Relaxed crystal structures

Au2GaSi2 (P63/mmc), relaxed in r2SCAN:
{"group": "P6_3/mmc", "cell": {"a": 4.139, "c": 12.192}, "sites": [["Au", "4f", "1/3", "2/3", 0.1353], ["Ga", "2b", 0, 0, 0.25], ["Si", "4f", "1/3", "2/3", 0.569]]}

Au2GaSi2 (P-3m1), relaxed in r2SCAN:
{"group": "P-3m1", "cell": {"a": 3.876, "c": 8.085}, "sites": [["Si", "2d", "1/3", "2/3", 0.0436], ["Au", "2d", "1/3", "2/3", 0.3411], ["Ga", "1b", 0, 0, 0.5]]}

Au2GaSi2 (Pmm2), relaxed in r2SCAN:
{"group": "Pmm2", "cell": {"a": 3.791, "b": 4.113, "c": 6.27}, "sites": [["Au", "1c", 0.5, 0, -0.1093], ["Au", "1b", 0, 0.5, 0], ["Si", "1a", 0, 0, 0.2175], ["Si", "1c", 0.5, 0, 0.4366], ["Ga", "1d", 0.5, 0.5, 0.6447]]}

Au2GaSi2 (P-3m1), relaxed in r2SCAN:
{"group": "P-3m1", "cell": {"a": 3.811, "c": 124.872}, "sites": [["Au", "2d", "1/3", "2/3", 0.007], ["Au", "2d", "1/3", "2/3", 0.0298], ["Au", "2d", "1/3", "2/3", 0.0806], ["Au", "2d", "1/3", "2/3", 0.1034], ["Au", "2d", "1/3", "2/3", 0.1542], ["Au", "2d", "1/3", "2/3", 0.177], ["Au", "2d", "1/3", "2/3", 0.2279], ["Au", "2d", "1/3", "2/3", 0.2507], ["Au", "2d", "1/3", "2/3", 0.7122], ["Au", "2d", "1/3", "2/3", 0.735], ["Au", "2d", "1/3", "2/3", 0.7862], ["Au", "2d", "1/3", "2/3", 0.809], ["Au", "2d", "1/3", "2/3", 0.8598], ["Au", "2d", "1/3", "2/3", 0.8826], ["Au", "2d", "1/3", "2/3", 0.9334], ["Au", "2d", "1/3", "2/3", 0.9562], ["Ga", "2d", "1/3", "2/3", 0.0552], ["Ga", "2d", "1/3", "2/3", 0.1288], ["Ga", "2d", "1/3", "2/3", 0.2025], ["Ga", "2d", "1/3", "2/3", 0.2763], ["Ga", "2d", "1/3", "2/3", 0.7605], ["Ga", "2d", "1/3", "2/3", 0.8344], ["Ga", "2d", "1/3", "2/3", 0.908], ["Ga", "2d", "1/3", "2/3", 0.9816], ["Si", "2c", 0, 0, 0.3388], ["Si", "2c", 0, 0, 0.3577], ["Si", "2c", 0, 0, 0.4147], ["Si", "2c", 0, 0, 0.4336], ["Si", "2c", 0, 0, 0.4906], ["Si", "2d", "1/3", "2/3", 0.3135], ["Si", "2d", "1/3", "2/3", 0.3323], ["Si", "2d", "1/3", "2/3", 0.3894], ["Si", "2d", "1/3", "2/3", 0.4083], ["Si", "2d", "1/3", "2/3", 0.4653], ["Si", "2d", "1/3", "2/3", 0.4841], ["Si", "2d", "1/3", "2/3", 0.5411], ["Si", "2d", "1/3", "2/3", 0.56], ["Si", "2d", "1/3", "2/3", 0.617], ["Si", "2d", "1/3", "2/3", 0.6359], ["Si", "2d", "1/3", "2/3", 0.693]]}

Au2GaSi2 (P21/m), relaxed in r2SCAN:
{"group": "P2_1/m", "cell": {"a": 6.532, "b": 3.773, "c": 62.747, "beta": 89.59}, "sites": [["Au", "2e", 0.1348, 0.25, 0.0123], ["Au", "2e", 0.4996, 0.75, 0.0168], ["Ga", "2e", 0.8908, 0.75, 0.0289], ["Ga", "2e", 0.3908, 0.25, 0.044], ["Au", "2e", -0.0039, 0.25, 0.0562], ["Au", "2e", 0.631, 0.75, 0.0608], ["Au", "2e", 0.3568, 0.25, 0.0853], ["Au", "2e", 0.993, 0.75, 0.0898], ["Ga", "2e", 0.599, 0.75, 0.102], ["Ga", "2e", 0.097, 0.25, 0.1171], ["Au", "2e", 0.4902, 0.25, 0.1293], ["Au", "2e", 0.854, 0.75, 0.1338], ["Au", "2e", 0.1282, 0.25, 0.1583], ["Au", "2e", 0.4885, 0.75, 0.163], ["Ga", "2e", 0.8843, 0.75, 0.1749], ["Ga", "2e", 0.3789, 0.25, 0.1908], ["Au", "2e", -0.0111, 0.25, 0.2023], ["Au", "2e", 0.6235, 0.75, 0.2066], ["Au", "2e", 0.3575, 0.25, 0.2323], ["Au", "2e", 0.978, 0.75, 0.2356], ["Ga", "2e", 0.5925, 0.75, 0.2489], ["Ga", "2e", 0.0932, 0.25, 0.2644], ["Au", "2e", 0.4667, 0.25, 0.2769], ["Au", "2e", 0.867, 0.75, 0.2796], ["Si", "2e", 0.4335, 0.25, 0.3151], ["Si", "2e", 0.9254, 0.75, 0.3172], ["Si", "2e", 0.7592, 0.25, 0.3303], ["Si", "2e", 0.2645, 0.75, 0.3284], ["Si", "2e", 0.7578, 0.25, 0.3676], ["Si", "2e", 0.2601, 0.75, 0.3662], ["Si", "2e", 0.0935, 0.25, 0.3797], ["Si", "2e", 0.5892, 0.75, 0.3804], ["Si", "2e", 0.0902, 0.25, 0.4173], ["Si", "2e", 0.5877, 0.75, 0.4178], ["Si", "2e", 0.4207, 0.25, 0.4309], ["Si", "2e", 0.9221, 0.75, 0.4304], ["Si", "2e", 0.4183, 0.25, 0.4684], ["Si", "2e", 0.9194, 0.75, 0.468], ["Si", "2e", 0.752, 0.25, 0.4811], ["Si", "2e", 0.2506, 0.75, 0.4814]]}

Au2Ga (Pnma), relaxed in r2SCAN:
{"group": "Pnma", "cell": {"a": 9.346, "b": 3.611, "c": 6.506}, "sites": [["Au", "4c", 0.0838, 0.25, 0.1391], ["Au", "4c", 0.3839, 0.25, 0.0033], ["Ga", "4c", 0.3043, 0.25, 0.3887]]}

Au2GaSi2 (P21/m), relaxed in r2SCAN:
{"group": "P2_1/m", "cell": {"a": 6.569, "b": 3.789, "c": 61.812, "beta": 87.86}, "sites": [["Au", "2e", 0.132, 0.25, 0.0124], ["Au", "2e", 0.4968, 0.75, 0.017], ["Ga", "2e", 0.8849, 0.75, 0.0294], ["Ga", "2e", 0.3797, 0.25, 0.0445], ["Au", "2e", 0.9832, 0.25, 0.057], ["Au", "2e", 0.615, 0.75, 0.0616], ["Au", "2e", 0.333, 0.25, 0.0864], ["Au", "2e", 0.9653, 0.75, 0.091], ["Ga", "2e", 0.5682, 0.75, 0.1034], ["Ga", "2e", 0.0632, 0.25, 0.1185], ["Au", "2e", 0.4504, 0.25, 0.131], ["Au", "2e", 0.8155, 0.75, 0.1354], ["Au", "2e", 0.0781, 0.25, 0.1603], ["Au", "2e", 0.4421, 0.75, 0.1649], ["Ga", "2e", 0.8288, 0.75, 0.1772], ["Ga", "2e", 0.3235, 0.25, 0.1925], ["Au", "2e", 0.9307, 0.25, 0.2045], ["Au", "2e", 0.5552, 0.75, 0.2092], ["Au", "2e", 0.2945, 0.25, 0.2347], ["Au", "2e", 0.8812, 0.75, 0.2376], ["Ga", "2e", 0.5055, 0.75, 0.253], ["Ga", "2e", -0.0051, 0.25, 0.262], ["Au", "2e", 0.3413, 0.25, 0.2827], ["Au", "2e", 0.8144, 0.75, 0.2857], ["Si", "2e", 0.6478, 0.25, 0.3033], ["Si", "2e", 0.16, 0.75, 0.3005], ["Si", "2e", 0.6389, 0.25, 0.3407], ["Si", "2e", 0.1409, 0.75, 0.3388], ["Si", "2e", 0.9717, 0.25, 0.3525], ["Si", "2e", 0.4653, 0.75, 0.3533], ["Si", "2e", 0.9568, 0.25, 0.3908], ["Si", "2e", 0.4536, 0.75, 0.3913], ["Si", "2e", 0.2832, 0.25, 0.4044], ["Si", "2e", 0.7845, 0.75, 0.4039], ["Si", "2e", 0.2701, 0.25, 0.4424], ["Si", "2e", 0.7707, 0.75, 0.4421], ["Si", "2e", 0.5995, 0.25, 0.4553], ["Si", "2e", 0.0986, 0.75, 0.4554], ["Si", "2e", 0.5858, 0.25, 0.4934], ["Si", "2e", 0.0855, 0.75, 0.4935]]}

Au2GaSi2 (R-3m), no spin, relaxed in r2SCAN:
{"group": "R-3m", "cell": {"a": 4.083, "c": 19.832}, "sites": [["Ga", "3a", 0, 0, 0], ["Au", "6c", 0, 0, 0.7356], ["Si", "6c", 0, 0, 0.44]]}

Au2GaSi2 (C2/m), relaxed in r2SCAN:
{"group": "C2/m", "cell": {"a": 61.402, "b": 3.804, "c": 6.565, "beta": 95.28}, "sites": [["Au", "4i", 0.1218, 0, 0.1621], ["Au", "4i", 0.159, 0, 0.9126], ["Au", "4i", 0.1878, 0, 0.3178], ["Au", "4i", 0.2332, 0, 0.488], ["Au", "4i", 0.2624, 0, 0.1454], ["Au", "4i", 0.3068, 0, 0.052], ["Au", "4i", 0.3373, 0, 0.4366], ["Au", "4i", 0.3767, 0, 0.2012], ["Ga", "4i", 0.1305, 0, 0.5463], ["Ga", "4i", 0.2205, 0, 0.0849], ["Ga", "4i", 0.2945, 0, 0.4335], ["Ga", "4i", 0.3459, 0, 0.8234], ["Si", "4i", 0.0193, 0, 0.516], ["Si", "4i", 0.0322, 0, 0.8614], ["Si", "4i", 0.0707, 0, 0.8942], ["Si", "4i", 0.0841, 0, 0.2391], ["Si", "4i", 0.4157, 0, 0.2568], ["Si", "4i", 0.4285, 0, 0.6028], ["Si", "4i", 0.4673, 0, 0.6383], ["Si", "4i", 0.4808, 0, 0.9832]]}

Au2GaSi2 (P21/m), no spin, relaxed in r2SCAN:
{"group": "P2_1/m", "cell": {"a": 6.547, "b": 3.795, "c": 61.645, "beta": 87.51}, "sites": [["Au", "2e", 0.1312, 0.25, 0.0124], ["Au", "2e", 0.4957, 0.75, 0.017], ["Ga", "2e", 0.8837, 0.75, 0.0296], ["Ga", "2e", 0.3768, 0.25, 0.0446], ["Au", "2e", 0.9779, 0.25, 0.0572], ["Au", "2e", 0.6098, 0.75, 0.0617], ["Au", "2e", 0.3281, 0.25, 0.0866], ["Au", "2e", 0.9605, 0.75, 0.0911], ["Ga", "2e", 0.563, 0.75, 0.1037], ["Ga", "2e", 0.0558, 0.25, 0.1187], ["Au", "2e", 0.4449, 0.25, 0.1311], ["Au", "2e", 0.8093, 0.75, 0.1359], ["Au", "2e", 0.0685, 0.25, 0.1607], ["Au", "2e", 0.4292, 0.75, 0.1648], ["Ga", "2e", 0.8153, 0.75, 0.1777], ["Ga", "2e", 0.3158, 0.25, 0.1926], ["Au", "2e", 0.9172, 0.25, 0.2048], ["Au", "2e", 0.5408, 0.75, 0.2104], ["Au", "2e", 0.2657, 0.25, 0.2353], ["Au", "2e", 0.9141, 0.75, 0.2389], ["Ga", "2e", 0.6433, 0.25, 0.2438], ["Ga", "2e", 0.243, 0.75, 0.2674], ["Au", "2e", 0.9807, 0.25, 0.2748], ["Au", "2e", 0.6173, 0.75, 0.276], ["Si", "2e", 0.9874, 0.25, 0.3134], ["Si", "2e", 0.4925, 0.75, 0.3134], ["Si", "2e", 0.3181, 0.25, 0.326], ["Si", "2e", 0.8195, 0.75, 0.3271], ["Si", "2e", 0.3046, 0.25, 0.3645], ["Si", "2e", 0.8037, 0.75, 0.3653], ["Si", "2e", 0.6312, 0.25, 0.3782], ["Si", "2e", 0.1339, 0.75, 0.3779], ["Si", "2e", 0.6157, 0.25, 0.4164], ["Si", "2e", 0.1176, 0.75, 0.4162], ["Si", "2e", 0.9454, 0.25, 0.4293], ["Si", "2e", 0.4448, 0.75, 0.4296], ["Si", "2e", 0.9297, 0.25, 0.4676], ["Si", "2e", 0.4292, 0.75, 0.4678], ["Si", "2e", 0.2574, 0.25, 0.481], ["Si", "2e", 0.7583, 0.75, 0.4808]]}
